Relaxed structures from a DFT study of S at the coincidence interface of Mo(110) with Al-terminated α-Al2O3(0001)

They can include metastable forms and reference structures, such as a clean host or a free molecule. Learned potentials proposed many of the starting structures, and made any amorphous part.

A periodic cell (Al32Mo70O48S), relaxed in r2SCAN with the first 27 atoms held:
151
Lattice="6.3667 5.1451 0 -5.4572 7.7176 0 0.1768 0.0924 24.0714" pbc="T T T"
O 5.239 6.445 20.442
O 1.099 3.025 20.467
O 3.167 4.872 20.519
O 0.704 5.77 20.513
O -1.648 6.896 20.548
O 0.429 8.667 20.546
O -2.083 9.647 20.523
O 0.149 11.355 20.457
O -1.373 4.248 20.568
O 2.981 7.551 20.59
O -4.165 8.044 20.561
O 2.474 10.257 20.609
Al -0.515 2.808 21.089
Al 4.003 3.462 21.083
Al -3.272 6.664 21.111
Al 1.34 7.282 21.09
Mo -1.256 5.036 23.339
Mo 3.264 7.663 23.337
Mo 2.335 2.534 23.378
Mo 1.412 5.126 23.393
Mo -4.881 7.73 23.399
Mo 2.358 10.253 23.37
Mo 4.191 5.142 23.454
Mo -2.11 7.685 23.47
Mo -0.348 10.283 23.501
Mo 0.545 7.733 23.584
Mo -0.367 2.527 23.663
Mo 1.309 1.161 1.51
Mo 3.085 3.745 1.476
Mo -2.377 3.76 1.488
Mo 0.39 3.776 1.532
Mo -3.252 6.316 1.469
Mo -0.543 6.306 1.522
Mo 2.197 6.33 1.493
Mo -1.458 8.914 1.535
Mo 1.311 8.898 1.529
Mo 0.394 11.466 1.484
Mo 4.893 6.295 1.562
Mo -0.539 2.469 3.736
Mo 2.191 2.467 3.74
Mo -1.455 5.036 3.727
Mo 1.284 5.037 3.731
Mo 4.012 5.036 3.73
Mo -5.075 7.61 3.739
Mo -2.356 7.609 3.741
Mo 0.374 7.611 3.739
Mo 3.094 7.62 3.744
Mo -0.539 10.192 3.734
Mo 2.193 10.188 3.733
Mo 1.273 1.185 5.948
Mo -0.532 6.346 5.946
Mo 4.912 6.332 5.95
Mo -2.358 3.762 5.956
Mo 0.369 3.768 5.953
Mo 3.108 3.767 5.965
Mo -3.262 6.336 5.957
Mo 2.194 6.332 5.95
Mo -1.449 8.908 5.954
Mo 1.274 8.909 5.973
Mo 0.38 11.471 5.956
Mo 0.371 7.636 8.148
Mo -0.543 2.47 8.163
Mo 2.207 2.472 8.154
Mo 4.02 5.041 8.152
Mo -1.45 5.055 8.168
Mo 1.257 5.08 8.152
Mo -5.101 7.619 8.168
Mo -2.351 7.608 8.161
Mo 3.097 7.61 8.19
Mo -0.534 10.193 8.197
Mo 2.182 10.189 8.191
Mo 1.225 1.149 10.338
Mo 0.405 3.795 10.342
Mo 2.991 3.838 10.309
Mo 2.201 6.339 10.338
Mo -2.337 3.773 10.371
Mo -3.221 6.375 10.396
Mo -0.507 6.382 10.41
Mo -1.418 8.855 10.385
Mo 0.442 11.469 10.408
Mo 4.917 6.333 10.451
Mo 1.382 8.886 10.472
S -1.127 10.605 11.94
Mo -0.515 2.603 12.342
Mo 2.08 2.033 12.439
Mo -1.413 5.051 12.381
Mo 2.39 10.318 12.423
Al 2.953 7.66 12.844
Al 6.074 5.091 13.147
Al 1.644 4.654 13.196
Al -0.958 8.406 13.391
O 0.479 1.556 13.878
O -0.012 4.353 13.945
O 2.312 6.197 13.88
O 4.417 7.606 13.939
O 1.913 8.769 13.935
O -0.211 6.982 14.049
O -2.655 8.38 14.006
O 1.615 11.552 13.957
O 2.433 3.284 14.134
O 4.603 4.961 14.081
O -2.312 5.582 14.079
O -0.399 9.858 14.238
Al 4.081 3.489 14.984
Al -3.263 6.812 14.957
Al 1.294 7.34 14.988
Al -0.57 2.894 15.062
Al 3.796 6.184 15.246
Al -0.85 5.671 15.308
Al 1.03 10.077 15.331
Al 1.954 1.8 15.381
O -4.102 7.942 16.13
O 0.885 3.045 16.201
O -1.367 4.081 16.171
O 3.202 4.686 16.17
O 0.76 5.933 16.154
O 5.316 6.624 16.171
O -1.838 6.945 16.225
O 2.763 7.507 16.164
O 0.514 8.501 16.234
O 2.573 10.485 16.193
O 0.033 11.387 16.241
O -1.976 9.841 16.258
Al 1.625 4.589 17.066
Al 6.155 5.219 17.063
Al -1.11 8.441 17.11
Al 3.419 9.07 17.057
Al -0.443 2.837 17.629
Al 4.105 3.469 17.587
Al -3.178 6.676 17.596
Al 1.365 7.339 17.585
O 0.415 1.42 18.341
O 4.765 5.026 18.337
O 2.48 3.379 18.366
O 0.219 4.39 18.352
O -2.336 5.293 18.404
O 2.224 5.955 18.37
O -0.255 7.208 18.394
O 4.298 7.885 18.381
O -2.523 8.224 18.385
O 2.05 8.869 18.39
O -0.513 9.77 18.386
O 1.581 11.718 18.388
Al 1.911 1.76 19.402
Al -0.791 5.643 19.417
Al 3.761 6.283 19.389
Al 1.006 10.107 19.422
Al 1.65 4.523 19.636
Al 6.167 5.147 19.641
Al -1.103 8.384 19.686
Al 3.474 9.049 19.681

A periodic cell (Al32Mo70O48S), relaxed in r2SCAN with the first 27 atoms held:
151
Lattice="6.3667 5.1451 0 -5.4572 7.7176 0 0.1768 0.0924 24.0714" pbc="T T T"
O 5.239 6.445 20.442
O 1.099 3.025 20.467
O 3.167 4.872 20.519
O 0.704 5.77 20.513
O -1.648 6.896 20.548
O 0.429 8.667 20.546
O -2.083 9.647 20.523
O 0.149 11.355 20.457
O -1.373 4.248 20.568
O 2.981 7.551 20.59
O -4.165 8.044 20.561
O 2.474 10.257 20.609
Al -0.515 2.808 21.089
Al 4.003 3.462 21.083
Al -3.272 6.664 21.111
Al 1.34 7.282 21.09
Mo -1.256 5.036 23.339
Mo 3.264 7.663 23.337
Mo 2.335 2.534 23.378
Mo 1.412 5.126 23.393
Mo -4.881 7.73 23.399
Mo 2.358 10.253 23.37
Mo 4.191 5.142 23.454
Mo -2.11 7.685 23.47
Mo -0.348 10.283 23.501
Mo 0.545 7.733 23.584
Mo -0.367 2.527 23.663
Mo 1.321 1.157 1.506
Mo 3.096 3.74 1.474
Mo -2.365 3.756 1.486
Mo 0.403 3.771 1.53
Mo -3.239 6.313 1.467
Mo -0.531 6.301 1.521
Mo 2.208 6.326 1.491
Mo -1.445 8.911 1.534
Mo 1.325 8.894 1.526
Mo 0.406 11.464 1.481
Mo 4.906 6.291 1.56
Mo -0.508 2.463 3.732
Mo 2.218 2.461 3.738
Mo -1.423 5.031 3.723
Mo 1.316 5.03 3.728
Mo 4.038 5.028 3.725
Mo -5.047 7.604 3.732
Mo -2.328 7.602 3.739
Mo 0.401 7.604 3.737
Mo 3.127 7.613 3.741
Mo -0.511 10.182 3.731
Mo 2.219 10.182 3.728
Mo 1.313 1.174 5.947
Mo -2.314 3.746 5.947
Mo -3.218 6.322 5.947
Mo -0.489 6.326 5.948
Mo 2.233 6.318 5.946
Mo 4.954 6.31 5.941
Mo 0.413 11.459 5.946
Mo 0.413 3.753 5.952
Mo 3.152 3.752 5.965
Mo -1.415 8.898 5.955
Mo 1.317 8.893 5.963
Mo -5.052 7.623 8.139
Mo 0.419 7.618 8.138
Mo -0.494 2.465 8.158
Mo 2.267 2.475 8.181
Mo -1.396 5.048 8.169
Mo 4.062 5.025 8.152
Mo 1.343 5.051 8.171
Mo -2.307 7.622 8.166
Mo 3.181 7.585 8.151
Mo -0.486 10.182 8.187
Mo 2.24 10.189 8.158
Mo 1.227 1.127 10.332
Mo 2.256 6.279 10.35
Mo 1.495 8.807 10.304
Mo 0.436 11.547 10.347
Mo -2.268 3.764 10.371
Mo 0.496 3.769 10.351
Mo -0.482 6.347 10.357
Mo -3.19 6.363 10.385
Mo -1.437 8.917 10.438
Mo 3.087 3.738 10.455
Mo 4.919 6.305 10.457
S 0.165 9.864 11.897
Mo -1.313 5.058 12.337
Mo 2.08 2 12.376
Mo -0.473 2.611 12.353
Mo 2.437 10.372 12.491
Al 2.945 7.717 12.863
Al 1.689 4.677 13.155
Al 6.048 5.136 13.187
Al -1.033 8.442 13.483
O 0.01 4.39 13.946
O -2.392 5.627 13.943
O 2.297 6.235 13.88
O 4.412 7.637 13.928
O 0.429 1.585 13.974
O -0.242 7.006 14.046
O -2.718 8.374 14.024
O 1.898 8.796 13.996
O 1.571 11.571 13.991
O 2.443 3.275 14.061
O 4.566 4.983 14.082
O -0.489 9.898 14.294
Al 4.029 3.526 14.993
Al -3.298 6.814 14.975
Al 1.277 7.358 14.994
Al -0.577 2.902 15.059
Al -0.845 5.679 15.29
Al 3.774 6.212 15.252
Al 0.989 10.093 15.34
Al 1.91 1.804 15.368
O -1.398 4.113 16.125
O 0.868 3.068 16.204
O 3.168 4.708 16.161
O 0.744 5.953 16.155
O 5.289 6.646 16.194
O -1.855 6.939 16.198
O 2.745 7.521 16.177
O -4.12 7.943 16.156
O 0.485 8.515 16.237
O 2.555 10.495 16.183
O -2.025 9.853 16.271
O 0 11.406 16.255
Al 1.605 4.603 17.069
Al 6.132 5.227 17.071
Al -1.137 8.45 17.108
Al 3.41 9.083 17.052
Al -0.446 2.832 17.636
Al 4.09 3.47 17.596
Al -3.198 6.682 17.598
Al 1.353 7.35 17.589
O 0.409 1.421 18.347
O 0.205 4.395 18.35
O 4.751 5.03 18.343
O 2.467 3.386 18.37
O -2.345 5.3 18.397
O 2.213 5.962 18.372
O -0.267 7.21 18.391
O 4.293 7.897 18.379
O -2.532 8.221 18.385
O 2.042 8.877 18.389
O -0.525 9.772 18.388
O 1.567 11.716 18.392
Al 1.908 1.76 19.406
Al -0.796 5.646 19.417
Al 3.756 6.285 19.392
Al 1.002 10.109 19.422
Al 1.648 4.524 19.639
Al 6.164 5.147 19.645
Al -1.104 8.384 19.687
Al 3.472 9.051 19.68

A periodic cell (Al32Mo70O48S), relaxed in r2SCAN with the first 27 atoms held:
151
Lattice="6.3667 5.1451 0 -5.4572 7.7176 0 0.1768 0.0924 24.0714" pbc="T T T"
O 5.239 6.445 20.442
O 1.099 3.025 20.467
O 3.167 4.872 20.519
O 0.704 5.77 20.513
O -1.648 6.896 20.548
O 0.429 8.667 20.546
O -2.083 9.647 20.523
O 0.149 11.355 20.457
O -1.373 4.248 20.568
O 2.981 7.551 20.59
O -4.165 8.044 20.561
O 2.474 10.257 20.609
Al -0.515 2.808 21.089
Al 4.003 3.462 21.083
Al -3.272 6.664 21.111
Al 1.34 7.282 21.09
Mo -1.256 5.036 23.339
Mo 3.264 7.663 23.337
Mo 2.335 2.534 23.378
Mo 1.412 5.126 23.393
Mo -4.881 7.73 23.399
Mo 2.358 10.253 23.37
Mo 4.191 5.142 23.454
Mo -2.11 7.685 23.47
Mo -0.348 10.283 23.501
Mo 0.545 7.733 23.584
Mo -0.367 2.527 23.663
Mo 1.308 1.156 1.502
Mo 3.084 3.74 1.469
Mo -2.377 3.754 1.481
Mo 0.389 3.77 1.529
Mo -3.251 6.312 1.463
Mo -0.542 6.3 1.513
Mo 2.195 6.326 1.485
Mo -1.459 8.909 1.529
Mo 1.312 8.893 1.522
Mo 0.394 11.462 1.479
Mo 4.892 6.289 1.553
Mo -0.537 2.46 3.725
Mo 2.191 2.458 3.728
Mo -1.455 5.031 3.716
Mo 1.287 5.028 3.721
Mo 4.01 5.028 3.716
Mo -5.08 7.603 3.724
Mo -2.352 7.602 3.728
Mo 0.375 7.605 3.729
Mo 3.1 7.609 3.733
Mo -0.537 10.184 3.72
Mo 2.195 10.184 3.72
Mo 1.272 1.175 5.93
Mo -2.348 3.746 5.938
Mo 0.374 3.754 5.927
Mo 3.113 3.756 5.946
Mo -3.272 6.324 5.935
Mo -0.525 6.323 5.93
Mo 2.198 6.32 5.934
Mo 4.914 6.314 5.944
Mo -1.458 8.9 5.938
Mo 1.282 8.893 5.947
Mo 0.375 11.461 5.933
Mo 2.181 2.489 8.118
Mo -1.446 5.01 8.114
Mo 4.002 5.031 8.146
Mo -2.346 7.603 8.125
Mo 0.385 7.624 8.104
Mo 2.212 10.191 8.134
Mo -0.542 2.456 8.153
Mo 1.291 5.044 8.153
Mo -5.113 7.611 8.174
Mo 3.105 7.585 8.181
Mo -0.519 10.192 8.161
Mo -1.563 8.991 10.225
Mo 1.203 1.119 10.33
Mo 0.46 3.771 10.337
Mo -0.524 6.284 10.303
Mo 2.248 6.275 10.32
Mo -2.322 3.733 10.374
Mo 3.106 3.742 10.43
Mo -3.241 6.336 10.353
Mo 1.387 8.965 10.399
Mo 0.409 11.479 10.379
Mo 4.905 6.28 10.475
S -0.2 8.039 11.817
Mo 2.072 2.064 12.337
Mo -0.475 2.604 12.361
Mo -1.406 5.039 12.35
Mo 2.393 10.372 12.413
Al 2.977 7.73 12.879
Al 6.051 5.11 13.146
Al 1.678 4.663 13.176
Al -0.976 8.449 13.831
O 0.008 4.364 13.931
O 2.294 6.236 13.856
O 0.443 1.581 13.964
O -2.314 5.595 14.047
O 4.416 7.637 13.962
O -2.697 8.375 14.027
O 1.891 8.793 13.964
O 1.617 11.585 13.957
O 2.466 3.273 14.062
O 4.585 5.012 14.083
O -0.4 10.024 14.139
O -0.228 6.962 14.241
Al 4.059 3.546 14.965
Al -3.272 6.8 14.972
Al 1.322 7.341 15.03
Al -0.552 2.896 15.062
Al 3.808 6.213 15.258
Al 1.026 10.12 15.3
Al 1.92 1.798 15.351
Al -0.84 5.659 15.362
O 0.896 3.061 16.201
O -1.366 4.083 16.176
O 3.192 4.703 16.16
O 0.778 5.941 16.218
O 5.311 6.645 16.203
O -1.85 6.944 16.248
O 2.763 7.518 16.183
O -4.104 7.94 16.15
O 0.486 8.545 16.207
O -1.976 9.834 16.215
O 2.57 10.491 16.186
O 0.023 11.408 16.238
Al 1.633 4.582 17.084
Al 6.153 5.229 17.07
Al -1.118 8.454 17.131
Al 3.414 9.083 17.067
Al -0.448 2.836 17.632
Al 4.112 3.476 17.579
Al -3.188 6.691 17.603
Al 1.363 7.327 17.604
O 0.415 1.424 18.347
O 4.763 5.03 18.339
O 2.486 3.38 18.359
O 0.219 4.387 18.362
O -2.342 5.299 18.403
O 2.23 5.954 18.387
O -0.258 7.218 18.398
O 4.294 7.893 18.388
O -2.525 8.233 18.392
O 2.041 8.871 18.387
O -0.518 9.777 18.383
O 1.575 11.717 18.392
Al 1.91 1.76 19.407
Al -0.794 5.641 19.422
Al 3.762 6.284 19.396
Al 1.005 10.109 19.424
Al 1.651 4.523 19.642
Al 6.166 5.148 19.645
Al -1.105 8.385 19.696
Al 3.473 9.049 19.686

A periodic cell (Al32Mo70O48S), relaxed in r2SCAN with the first 27 atoms held:
151
Lattice="6.3667 5.1451 0 -5.4572 7.7176 0 0.1768 0.0924 24.0714" pbc="T T T"
O 5.239 6.445 20.442
O 1.099 3.025 20.467
O 3.167 4.872 20.519
O 0.704 5.77 20.513
O -1.648 6.896 20.548
O 0.429 8.667 20.546
O -2.083 9.647 20.523
O 0.149 11.355 20.457
O -1.373 4.248 20.568
O 2.981 7.551 20.59
O -4.165 8.044 20.561
O 2.474 10.257 20.609
Al -0.515 2.808 21.089
Al 4.003 3.462 21.083
Al -3.272 6.664 21.111
Al 1.34 7.282 21.09
Mo -1.256 5.036 23.339
Mo 3.264 7.663 23.337
Mo 2.335 2.534 23.378
Mo 1.412 5.126 23.393
Mo -4.881 7.73 23.399
Mo 2.358 10.253 23.37
Mo 4.191 5.142 23.454
Mo -2.11 7.685 23.47
Mo -0.348 10.283 23.501
Mo 0.545 7.733 23.584
Mo -0.367 2.527 23.663
Mo 1.302 1.123 1.509
Mo -2.382 3.723 1.488
Mo 0.388 3.739 1.537
Mo 3.079 3.708 1.476
Mo -3.255 6.283 1.466
Mo -0.547 6.269 1.516
Mo 2.191 6.294 1.492
Mo -1.464 8.876 1.534
Mo 1.308 8.862 1.531
Mo 0.388 11.431 1.484
Mo 4.89 6.259 1.558
Mo -0.538 2.4 3.735
Mo 2.19 2.398 3.739
Mo -1.451 4.97 3.727
Mo 1.285 4.969 3.732
Mo 4.008 4.969 3.732
Mo -5.078 7.543 3.736
Mo -2.356 7.543 3.738
Mo 0.373 7.542 3.74
Mo 3.096 7.548 3.743
Mo -0.542 10.124 3.732
Mo 2.191 10.122 3.729
Mo 1.265 1.089 5.949
Mo -2.362 3.647 5.947
Mo -3.27 6.222 5.937
Mo -0.529 6.228 5.945
Mo 0.379 3.65 5.955
Mo 3.108 3.666 5.968
Mo 2.188 6.223 5.961
Mo 4.908 6.223 5.96
Mo -1.458 8.81 5.959
Mo 1.261 8.796 5.961
Mo 0.363 11.372 5.955
Mo -1.424 4.899 8.129
Mo -2.346 7.511 8.105
Mo 2.149 10.022 8.12
Mo -0.56 2.342 8.173
Mo 2.212 2.347 8.201
Mo 1.296 4.923 8.184
Mo 3.998 4.91 8.182
Mo -5.122 7.479 8.155
Mo 0.368 7.506 8.169
Mo 3.09 7.474 8.194
Mo -0.547 10.076 8.215
Mo -3.234 6.083 10.138
Mo 1.164 1.033 10.293
Mo -2.381 3.595 10.369
Mo 0.441 3.657 10.361
Mo -0.484 6.184 10.357
Mo 2.196 6.176 10.385
Mo 0.366 11.28 10.421
Mo 3.11 3.595 10.493
Mo 4.914 6.154 10.491
Mo -1.428 8.741 10.464
Mo 1.248 8.765 10.487
S -2.969 7.497 11.892
Mo -1.413 4.94 12.337
Mo -0.502 2.51 12.354
Mo 2.071 1.979 12.501
Mo 2.432 10.419 12.496
Al 2.968 7.678 12.822
Al 1.661 4.743 13.119
Al 5.996 5.049 13.16
Al -0.918 8.582 13.384
O 1.903 8.842 13.822
O 0.003 4.415 13.911
O 2.296 6.272 13.881
O 4.411 7.666 13.943
O 0.448 1.593 13.982
O 2.44 3.351 14.015
O -2.305 5.634 14.048
O -0.226 7.107 14.033
O 1.623 11.632 14.042
O 4.556 5.04 14.101
O -0.386 10.065 14.127
O -2.587 8.506 14.198
Al 4.031 3.565 14.963
Al -3.229 6.869 15
Al 1.28 7.427 14.958
Al -0.558 2.939 15.052
Al -0.833 5.73 15.265
Al 3.777 6.253 15.262
Al 0.995 10.204 15.335
Al 1.938 1.824 15.441
O -1.362 4.136 16.149
O 0.758 6.007 16.143
O 2.746 7.583 16.144
O 0.892 3.101 16.198
O 3.169 4.743 16.157
O 5.302 6.682 16.198
O -1.824 6.97 16.24
O -4.095 7.97 16.196
O 0.497 8.596 16.185
O 2.569 10.527 16.191
O 0.005 11.46 16.249
O -1.971 9.918 16.263
Al 3.424 9.123 17.048
Al 1.61 4.644 17.064
Al 6.14 5.265 17.079
Al -1.108 8.485 17.102
Al -0.451 2.864 17.624
Al 4.096 3.5 17.588
Al -3.187 6.711 17.607
Al 1.366 7.375 17.568
O 0.409 1.45 18.347
O 0.214 4.418 18.349
O 4.756 5.051 18.345
O 2.473 3.406 18.367
O -2.341 5.319 18.404
O 2.219 5.988 18.362
O -0.25 7.241 18.383
O 4.292 7.913 18.379
O -2.52 8.253 18.387
O 2.046 8.896 18.381
O -0.515 9.797 18.383
O 1.573 11.735 18.398
Al 1.91 1.77 19.403
Al -0.792 5.654 19.415
Al 3.758 6.295 19.39
Al 1.006 10.117 19.419
Al 1.649 4.526 19.637
Al 6.164 5.15 19.648
Al -1.102 8.39 19.683
Al 3.473 9.055 19.678

A periodic cell (Al32Mo70O48S), relaxed in r2SCAN with the first 27 atoms held:
151
Lattice="6.3667 5.1451 0 -5.4572 7.7176 0 0.1768 0.0924 24.0714" pbc="T T T"
O 5.239 6.445 20.442
O 1.099 3.025 20.467
O 3.167 4.872 20.519
O 0.704 5.77 20.513
O -1.648 6.896 20.548
O 0.429 8.667 20.546
O -2.083 9.647 20.523
O 0.149 11.355 20.457
O -1.373 4.248 20.568
O 2.981 7.551 20.59
O -4.165 8.044 20.561
O 2.474 10.257 20.609
Al -0.515 2.808 21.089
Al 4.003 3.462 21.083
Al -3.272 6.664 21.111
Al 1.34 7.282 21.09
Mo -1.256 5.036 23.339
Mo 3.264 7.663 23.337
Mo 2.335 2.534 23.378
Mo 1.412 5.126 23.393
Mo -4.881 7.73 23.399
Mo 2.358 10.253 23.37
Mo 4.191 5.142 23.454
Mo -2.11 7.685 23.47
Mo -0.348 10.283 23.501
Mo 0.545 7.733 23.584
Mo -0.367 2.527 23.663
Mo 1.297 1.144 1.505
Mo -2.388 3.744 1.482
Mo 3.074 3.729 1.47
Mo 0.382 3.762 1.531
Mo -3.26 6.303 1.462
Mo -0.554 6.288 1.515
Mo 2.186 6.316 1.488
Mo -1.467 8.899 1.53
Mo 1.303 8.885 1.527
Mo 0.386 11.455 1.478
Mo 4.881 6.28 1.554
Mo -0.557 2.448 3.726
Mo 2.174 2.44 3.728
Mo -1.467 5.015 3.717
Mo 1.269 5.016 3.722
Mo 3.993 5.012 3.72
Mo -5.092 7.584 3.723
Mo -2.368 7.584 3.73
Mo 0.361 7.585 3.735
Mo 3.082 7.595 3.736
Mo -0.556 10.163 3.722
Mo 2.179 10.164 3.722
Mo 1.253 1.151 5.918
Mo -2.389 3.726 5.945
Mo 0.346 3.734 5.938
Mo 3.086 3.734 5.942
Mo -3.279 6.284 5.941
Mo -0.551 6.299 5.947
Mo 2.166 6.298 5.947
Mo 4.885 6.296 5.935
Mo -1.474 8.862 5.944
Mo 0.352 11.423 5.935
Mo 1.25 8.861 5.954
Mo -0.588 2.446 8.119
Mo 2.193 2.46 8.112
Mo 3.965 4.99 8.133
Mo -5.148 7.542 8.083
Mo -2.368 7.574 8.142
Mo -1.458 5.003 8.173
Mo 1.257 5.023 8.176
Mo 0.347 7.58 8.162
Mo 3.056 7.576 8.181
Mo -0.571 10.131 8.164
Mo 2.153 10.139 8.18
Mo 1.198 1.181 10.116
Mo -3.204 6.266 10.318
Mo 4.819 6.278 10.342
Mo 0.296 11.388 10.3
Mo -2.417 3.691 10.375
Mo 0.39 3.713 10.38
Mo 3.06 3.675 10.424
Mo 2.145 6.242 10.371
Mo -0.57 6.288 10.441
Mo -1.474 8.885 10.43
Mo 1.228 8.853 10.489
S -4.71 7.407 11.883
Mo -0.587 2.358 12.258
Mo 1.98 1.796 12.402
Mo -1.477 4.883 12.384
Mo 2.194 10.312 12.448
Al 2.935 7.649 12.801
Al 1.621 4.679 13.066
Al -0.951 8.495 13.255
O 2.474 3.266 13.916
O 2.283 6.219 13.88
O 4.401 7.638 13.919
O 1.954 8.805 13.927
O 0.029 4.445 13.983
O -2.647 8.373 14.046
O 0.467 1.668 14.068
O 4.592 5.022 14.055
O -2.237 5.571 14.095
O -0.22 7.106 14.063
O -0.371 9.953 14.099
O 1.65 11.49 14.201
Al 6.178 5.222 14.718
Al 4.044 3.499 14.831
Al -0.553 2.974 15.004
Al -3.146 6.783 14.98
Al 1.278 7.396 14.964
Al -0.782 5.708 15.246
Al 3.702 6.207 15.203
Al 1.967 1.874 15.315
Al 1.058 10.094 15.313
O -4.201 7.981 16.031
O 3.172 4.673 16.124
O 5.335 6.494 16.056
O 0.897 3.082 16.204
O -1.341 4.064 16.196
O 0.766 5.994 16.175
O 2.762 7.529 16.157
O 0.518 8.562 16.22
O -1.951 9.882 16.194
O 0.068 11.512 16.162
O -1.833 6.959 16.255
O 2.604 10.484 16.272
Al 1.625 4.625 17.064
Al -1.107 8.476 17.097
Al 3.434 9.055 17.067
Al 6.181 5.254 17.238
Al 4.078 3.503 17.528
Al -0.418 2.922 17.63
Al -3.133 6.623 17.638
Al 1.358 7.351 17.578
O 0.409 1.469 18.332
O -0.511 9.815 18.346
O 2.479 3.392 18.353
O 0.234 4.433 18.361
O 4.758 5.025 18.353
O -2.309 5.275 18.438
O 2.235 5.971 18.36
O -0.259 7.239 18.392
O 4.318 7.873 18.359
O -2.538 8.24 18.357
O 2.057 8.869 18.399
O 1.597 11.757 18.395
Al 1.914 1.77 19.408
Al -0.784 5.65 19.446
Al 3.756 6.289 19.4
Al 1 10.094 19.435
Al 1.656 4.525 19.642
Al 6.157 5.139 19.714
Al -1.106 8.385 19.689
Al 3.476 9.048 19.694

A periodic cell (Al32Mo70O48S), relaxed in r2SCAN with the first 27 atoms held:
151
Lattice="6.3667 5.1451 0 -5.4572 7.7176 0 0.1768 0.0924 24.0714" pbc="T T T"
O 5.239 6.445 20.442
O 1.099 3.025 20.467
O 3.167 4.872 20.519
O 0.704 5.77 20.513
O -1.648 6.896 20.548
O 0.429 8.667 20.546
O -2.083 9.647 20.523
O 0.149 11.355 20.457
O -1.373 4.248 20.568
O 2.981 7.551 20.59
O -4.165 8.044 20.561
O 2.474 10.257 20.609
Al -0.515 2.808 21.089
Al 4.003 3.462 21.083
Al -3.272 6.664 21.111
Al 1.34 7.282 21.09
Mo -1.256 5.036 23.339
Mo 3.264 7.663 23.337
Mo 2.335 2.534 23.378
Mo 1.412 5.126 23.393
Mo -4.881 7.73 23.399
Mo 2.358 10.253 23.37
Mo 4.191 5.142 23.454
Mo -2.11 7.685 23.47
Mo -0.348 10.283 23.501
Mo 0.545 7.733 23.584
Mo -0.367 2.527 23.663
Mo 1.309 1.145 1.506
Mo -2.377 3.746 1.487
Mo 3.084 3.73 1.472
Mo 0.39 3.76 1.532
Mo -3.25 6.303 1.464
Mo -0.541 6.292 1.516
Mo 2.196 6.314 1.489
Mo -1.458 8.9 1.533
Mo 1.314 8.884 1.526
Mo 0.395 11.453 1.482
Mo 4.891 6.279 1.555
Mo -0.529 2.443 3.731
Mo 2.195 2.44 3.734
Mo -1.449 5.013 3.722
Mo 1.289 5.014 3.728
Mo 4.016 5.009 3.724
Mo -5.073 7.583 3.73
Mo -2.347 7.584 3.736
Mo 0.38 7.585 3.731
Mo 3.101 7.594 3.74
Mo -0.535 10.163 3.727
Mo 2.198 10.163 3.728
Mo 1.285 1.151 5.938
Mo -2.349 3.719 5.94
Mo 0.368 3.726 5.944
Mo -3.254 6.293 5.946
Mo 2.197 6.291 5.944
Mo 4.913 6.29 5.943
Mo -1.446 8.866 5.94
Mo 0.388 11.429 5.947
Mo 3.111 3.726 5.954
Mo -0.522 6.301 5.952
Mo 1.281 8.863 5.959
Mo -0.537 2.449 8.14
Mo 2.192 2.421 8.132
Mo 4.014 4.993 8.133
Mo -5.109 7.576 8.141
Mo 0.389 7.587 8.146
Mo 2.22 10.123 8.148
Mo -1.438 5.012 8.166
Mo 1.293 5.022 8.173
Mo -2.351 7.573 8.165
Mo 3.108 7.568 8.187
Mo -0.535 10.134 8.173
Mo 1.207 1.115 10.32
Mo 2.156 6.309 10.32
Mo 0.5 11.341 10.251
Mo 3.053 3.623 10.382
Mo -2.348 3.725 10.371
Mo 0.435 3.756 10.363
Mo -3.222 6.343 10.395
Mo -0.514 6.347 10.385
Mo 4.887 6.315 10.429
Mo -1.444 8.852 10.423
Mo 1.317 8.859 10.471
S 4.569 4.451 11.901
Mo -0.485 2.621 12.347
Mo 2.107 1.947 12.374
Mo -1.395 5.049 12.369
Mo 2.408 10.313 12.411
Al 2.975 7.715 12.879
Al 1.643 4.673 13.173
Al -0.931 8.501 13.291
Al 6.136 5.197 13.43
O 2.325 6.224 13.845
O 0.006 4.386 13.946
O 4.436 7.65 13.945
O 0.474 1.64 14.009
O 2.495 3.316 14.019
O -0.223 7.048 14.016
O -2.646 8.401 13.992
O 1.913 8.807 13.961
O 1.659 11.572 13.964
O -2.299 5.599 14.057
O -0.399 9.986 14.109
O 4.693 5.084 14.356
Al 4.075 3.518 14.988
Al -3.226 6.83 14.959
Al 1.273 7.368 14.967
Al -0.561 2.932 15.081
Al -0.841 5.703 15.283
Al 1.021 10.102 15.297
Al 1.946 1.821 15.353
Al 3.781 6.233 15.376
O 0.762 5.964 16.138
O -4.107 7.957 16.122
O 0.904 3.081 16.198
O -1.368 4.124 16.165
O 3.175 4.693 16.203
O -1.833 6.961 16.219
O 2.746 7.541 16.176
O 0.494 8.536 16.203
O -1.976 9.857 16.223
O 2.573 10.506 16.187
O 5.313 6.699 16.261
O 0.033 11.373 16.269
Al 1.603 4.602 17.075
Al 6.159 5.225 17.075
Al -1.115 8.462 17.097
Al 3.423 9.109 17.062
Al -0.447 2.833 17.64
Al 4.097 3.479 17.589
Al -3.181 6.688 17.592
Al 1.359 7.359 17.581
O 4.762 5.034 18.342
O 0.422 1.424 18.353
O 2.476 3.379 18.375
O 0.213 4.397 18.354
O -2.34 5.307 18.404
O 2.216 5.97 18.37
O -0.256 7.218 18.386
O 4.291 7.904 18.393
O -2.524 8.234 18.377
O 2.043 8.885 18.386
O -0.522 9.775 18.386
O 1.581 11.727 18.391
Al 1.914 1.764 19.403
Al -0.793 5.647 19.418
Al 3.758 6.288 19.392
Al 1.003 10.111 19.419
Al 1.65 4.523 19.639
Al 6.168 5.15 19.645
Al -1.103 8.386 19.681
Al 3.472 9.052 19.684
